Relaxed structures from a DFT study of the etch step *Ti + *OH + HF(g) + NH3(g) → *Ti-F + H2O(g) + NH3(g) (HF turning OH into H2O, with NH3 as the proton's relay) on hydroxylated anatase TiO2(001), with 4.7 terminal OH per nm²

They can include metastable forms and reference structures, such as a clean host or a free molecule. Learned potentials proposed many of the starting structures, and made any amorphous part.

A slab (FH11O77Ti36), relaxed in r2SCAN+rVV10 with the first 63 atoms held:
125
Lattice="11.3252 0 0 0 11.3252 0 0 0 27.5" pbc="T T F"
H 8.209 0.358 6
H 1.219 0.565 6.51
H 5.074 3.08 6.616
O 7.602 0.597 6.709
H 11.316 2.146 6.725
O 0.296 0.587 6.818
O 3.492 0.589 6.821
H 3.692 1.567 6.768
H 7.426 2.144 6.76
O 11.254 3.138 6.788
O 4.137 3.077 6.883
O 7.269 3.125 6.881
O 0.017 5.879 7.621
O 3.733 5.895 7.627
O 7.56 5.909 7.598
O 11.28 9.149 7.622
O 3.805 9.166 7.598
O 7.571 9.197 7.658
Ti 11.31 4.165 8.206
Ti 3.755 10.856 8.22
Ti 7.536 10.867 8.233
Ti 3.772 4.221 8.28
Ti 7.527 4.213 8.252
Ti 11.322 10.812 8.269
Ti -0.001 7.499 8.414
Ti 3.772 7.538 8.405
Ti 7.549 7.511 8.417
O 9.453 11.131 8.65
O 5.666 11.151 8.643
O 1.91 3.917 8.657
O 9.411 4.004 8.693
O 5.644 4.198 8.778
O 5.663 7.532 8.775
O 9.434 7.519 8.785
O 1.884 7.566 8.78
O 1.871 10.9 8.752
O 3.765 3.738 10.233
O 7.541 3.722 10.218
O 11.323 3.737 10.187
O 7.551 11.246 10.197
O 11.315 11.25 10.237
O 3.781 11.277 10.204
O 3.774 7.502 10.328
O 7.546 7.479 10.333
O 11.324 7.494 10.337
Ti 1.874 3.714 10.639
Ti 9.431 3.734 10.633
Ti 5.655 11.305 10.639
Ti 9.438 11.298 10.65
Ti 5.659 3.75 10.664
Ti 1.887 7.501 10.727
Ti 5.658 7.518 10.728
Ti 9.437 7.51 10.728
Ti 1.89 11.271 10.658
O 1.876 1.839 11.058
O 5.665 1.846 11.06
O 9.434 1.844 11.06
O 1.883 5.615 11.093
O 5.657 5.632 11.125
O 9.435 5.617 11.103
O 1.894 9.389 11.119
O 5.66 9.404 11.093
O 9.427 9.398 11.096
O 1.878 11.288 12.649
O 5.659 11.293 12.618
O 9.437 11.296 12.638
O 1.879 3.716 12.673
O 5.656 3.723 12.695
O 9.436 3.724 12.679
O 1.884 7.502 12.689
O 5.666 7.522 12.692
O 9.431 7.514 12.68
Ti 1.881 9.403 13.036
Ti 5.664 9.415 13.026
Ti 9.432 9.416 13.027
Ti 1.88 1.844 13.106
Ti 5.655 1.839 13.095
Ti 9.433 1.87 13.094
Ti 1.871 5.592 13.11
Ti 5.675 5.599 13.12
Ti 9.433 5.609 13.121
O 3.773 9.417 13.423
O 7.549 9.403 13.423
O 11.321 9.381 13.425
O 3.764 1.823 13.535
O 7.555 1.808 13.523
O 11.309 1.806 13.543
O 0.002 5.603 13.546
O 3.775 5.643 13.536
O 7.543 5.609 13.553
O 5.665 1.547 15.021
O 9.437 5.934 15.034
O 1.885 9.432 14.985
O 9.437 9.43 14.979
O 5.659 9.461 14.977
O 1.875 1.653 15.067
O 9.425 1.74 15.106
O 1.902 5.846 15.06
O 5.645 5.836 15.079
Ti 3.775 9.428 15.332
Ti 7.548 9.408 15.344
Ti 11.321 9.394 15.341
Ti 3.773 1.415 15.516
Ti 7.551 1.413 15.498
Ti 11.313 1.423 15.52
Ti 3.773 6.081 15.475
Ti 7.556 6.077 15.543
Ti 11.319 6.067 15.531
O 0.016 7.786 16.138
O 3.779 7.754 16.076
O 7.524 7.793 16.137
O 3.751 11.054 16.14
O 7.573 11.072 16.12
O 11.322 11.083 16.104
F 3.751 5.015 16.931
O 11.289 5.022 16.926
O 3.886 2.434 16.971
O 7.292 2.495 16.968
H 7.583 4.062 17.044
O 7.615 5.053 16.957
O 0.045 2.455 17.051
H 3.809 3.404 17.073
H 11.285 4.034 17.054
H 6.408 2.431 17.363
H 0.592 2.165 17.789

A slab (FH11O77Ti36), relaxed in r2SCAN+rVV10 with the first 63 atoms held:
125
Lattice="11.3252 0 0 0 11.3252 0 0 0 27.5" pbc="T T F"
H 8.21 0.36 6
H 1.22 0.57 6.51
H 5.07 3.08 6.62
O 7.6 0.6 6.71
H 11.32 2.15 6.73
O 0.3 0.59 6.82
O 3.49 0.59 6.82
H 3.69 1.57 6.77
H 7.43 2.14 6.76
O 11.25 3.14 6.79
O 4.14 3.08 6.88
O 7.27 3.13 6.88
O 0.02 5.88 7.62
O 3.73 5.9 7.63
O 7.56 5.91 7.6
O 3.81 9.17 7.6
O 11.28 9.15 7.62
O 7.57 9.2 7.66
Ti 7.53 4.21 8.25
Ti 11.31 4.17 8.21
Ti 3.76 10.86 8.22
Ti 7.54 10.87 8.23
Ti 3.77 4.22 8.28
Ti 11.32 10.81 8.27
Ti 0 7.5 8.41
Ti 3.77 7.54 8.4
Ti 7.55 7.51 8.42
O 5.67 11.15 8.64
O 9.45 11.13 8.65
O 1.91 3.92 8.66
O 9.41 4 8.69
O 5.64 4.2 8.78
O 5.66 7.53 8.78
O 9.43 7.52 8.78
O 1.88 7.57 8.78
O 1.87 10.9 8.75
O 3.76 3.74 10.23
O 7.54 3.72 10.22
O 11.32 3.74 10.19
O 7.55 11.25 10.2
O 11.32 11.25 10.24
O 3.78 11.28 10.2
O 3.77 7.5 10.33
O 7.55 7.48 10.33
O 11.32 7.49 10.34
Ti 1.87 3.71 10.64
Ti 9.43 3.73 10.63
Ti 5.66 11.3 10.64
Ti 9.44 11.3 10.65
Ti 5.66 3.75 10.66
Ti 1.89 7.5 10.73
Ti 5.66 7.52 10.73
Ti 9.44 7.51 10.73
Ti 1.89 11.27 10.66
O 1.88 1.84 11.06
O 5.66 1.85 11.06
O 9.43 1.84 11.06
O 1.88 5.61 11.09
O 5.66 5.63 11.12
O 9.44 5.62 11.1
O 1.89 9.39 11.12
O 5.66 9.4 11.09
O 9.43 9.4 11.1
O 5.653 11.29 12.614
O 9.44 11.296 12.638
O 1.878 3.716 12.674
O 5.651 3.724 12.696
O 9.436 3.722 12.675
O 1.882 7.503 12.687
O 5.665 7.522 12.692
O 9.425 7.512 12.681
O 1.875 11.29 12.653
Ti 1.876 9.407 13.037
Ti 5.659 9.413 13.028
Ti 9.429 9.415 13.028
Ti 1.879 1.849 13.108
Ti 5.649 1.841 13.09
Ti 9.429 1.865 13.1
Ti 1.873 5.593 13.106
Ti 5.674 5.596 13.117
Ti 9.434 5.605 13.117
O 3.768 9.416 13.424
O 7.544 9.406 13.423
O 11.318 9.376 13.428
O 3.762 1.825 13.541
O 7.55 1.809 13.514
O 0.001 5.604 13.543
O 3.773 5.643 13.532
O 11.313 1.809 13.55
O 7.543 5.606 13.552
O 5.667 1.537 15.017
O 9.438 5.924 15.034
O 1.879 9.444 14.989
O 9.432 9.424 14.979
O 5.655 9.454 14.976
O 1.875 1.677 15.079
O 9.416 1.704 15.092
O 5.643 5.839 15.076
O 1.901 5.855 15.053
Ti 3.77 9.431 15.334
Ti 7.544 9.399 15.345
Ti 11.316 9.392 15.343
Ti 0.001 1.422 15.527
Ti 3.777 1.421 15.526
Ti 7.547 1.395 15.488
Ti 3.771 6.085 15.474
Ti 7.556 6.069 15.538
Ti 11.321 6.065 15.526
O 0.013 7.784 16.135
O 3.774 7.757 16.077
O 7.523 7.785 16.137
O 3.753 11.057 16.143
O 7.566 11.059 16.127
O 11.294 11.085 16.111
F 3.743 5.024 16.93
O 7.609 5.039 16.949
O 11.318 5.018 16.921
O 3.927 2.442 16.971
O 7.318 2.48 16.965
H 7.584 4.047 17.026
O 11.322 2.453 17.058
H 3.81 3.404 17.091
H 0 4.032 17.059
H 6.437 2.42 17.366
H 11.009 2.087 17.892

A slab (FH11O77Ti36), relaxed in r2SCAN+rVV10 with the first 63 atoms held:
125
Lattice="11.3252 0 0 0 11.3252 0 0 0 27.5" pbc="T T F"
H 8.209 0.358 6
H 1.219 0.565 6.51
H 5.074 3.08 6.616
O 7.602 0.597 6.709
H 11.316 2.146 6.725
O 0.296 0.587 6.818
O 3.492 0.589 6.821
H 3.692 1.567 6.768
H 7.426 2.144 6.76
O 11.254 3.138 6.788
O 4.137 3.077 6.883
O 7.269 3.125 6.881
O 0.017 5.879 7.621
O 3.733 5.895 7.627
O 7.56 5.909 7.598
O 11.28 9.149 7.622
O 3.805 9.166 7.598
O 7.571 9.197 7.658
Ti 11.31 4.165 8.206
Ti 3.755 10.856 8.22
Ti 7.536 10.867 8.233
Ti 3.772 4.221 8.28
Ti 7.527 4.213 8.252
Ti 11.322 10.812 8.269
Ti -0.001 7.499 8.414
Ti 3.772 7.538 8.405
Ti 7.549 7.511 8.417
O 5.666 11.151 8.643
O 1.909 3.917 8.657
O 9.411 4.004 8.693
O 9.453 11.131 8.65
O 5.644 4.198 8.778
O 5.663 7.532 8.775
O 9.434 7.519 8.785
O 1.884 7.566 8.78
O 1.871 10.9 8.752
O 3.765 3.738 10.233
O 7.541 3.722 10.218
O 11.323 3.737 10.187
O 7.551 11.246 10.197
O 11.315 11.25 10.237
O 3.781 11.277 10.204
O 3.774 7.502 10.328
O 7.546 7.479 10.333
O 11.324 7.494 10.337
Ti 1.874 3.714 10.639
Ti 9.431 3.734 10.633
Ti 5.655 11.305 10.639
Ti 9.438 11.298 10.65
Ti 5.659 3.75 10.664
Ti 1.887 7.501 10.727
Ti 5.658 7.518 10.728
Ti 9.437 7.509 10.728
Ti 1.89 11.271 10.658
O 1.876 1.839 11.058
O 5.665 1.846 11.059
O 9.434 1.844 11.06
O 1.883 5.615 11.093
O 5.657 5.631 11.125
O 9.435 5.617 11.103
O 1.894 9.389 11.119
O 5.66 9.404 11.093
O 9.427 9.398 11.096
O 5.654 11.291 12.616
O 9.44 11.295 12.637
O 1.878 3.718 12.672
O 5.653 3.724 12.695
O 9.437 3.724 12.681
O 1.883 7.503 12.688
O 5.664 7.522 12.692
O 9.429 7.512 12.68
O 1.875 11.29 12.651
Ti 1.879 9.406 13.037
Ti 5.662 9.414 13.027
Ti 9.43 9.416 13.027
Ti 1.88 1.848 13.106
Ti 5.653 1.839 13.092
Ti 9.433 1.867 13.097
Ti 1.874 5.594 13.109
Ti 5.674 5.599 13.12
Ti 9.434 5.606 13.121
O 3.77 9.417 13.424
O 7.546 9.405 13.423
O 11.319 9.377 13.427
O 3.762 1.825 13.537
O 7.552 1.81 13.514
O 0.002 5.603 13.546
O 3.774 5.643 13.536
O 11.313 1.81 13.551
O 7.543 5.608 13.555
O 5.666 1.53 15.011
O 9.439 5.927 15.037
O 1.88 9.445 14.988
O 9.434 9.429 14.979
O 5.657 9.455 14.977
O 1.877 1.677 15.077
O 9.417 1.708 15.094
O 5.644 5.843 15.08
O 1.902 5.854 15.056
Ti 3.772 9.432 15.334
Ti 7.545 9.404 15.346
Ti 11.317 9.394 15.341
Ti 3.777 1.421 15.522
Ti 7.549 1.399 15.488
Ti 11.323 1.424 15.53
Ti 3.772 6.086 15.478
Ti 7.557 6.074 15.542
Ti 11.321 6.066 15.529
O 0.015 7.787 16.134
O 3.773 7.759 16.079
O 7.527 7.79 16.14
O 3.753 11.058 16.142
O 7.568 11.062 16.129
O 11.302 11.089 16.111
F 3.741 5.025 16.934
O 11.313 5.021 16.925
O 3.943 2.442 16.967
O 7.285 2.492 16.951
H 7.578 4.055 17.031
O 7.612 5.047 16.955
O 11.322 2.45 17.062
H 3.817 3.404 17.087
H 11.313 4.038 17.073
H 6.386 2.446 17.313
H 11.173 2.047 17.924
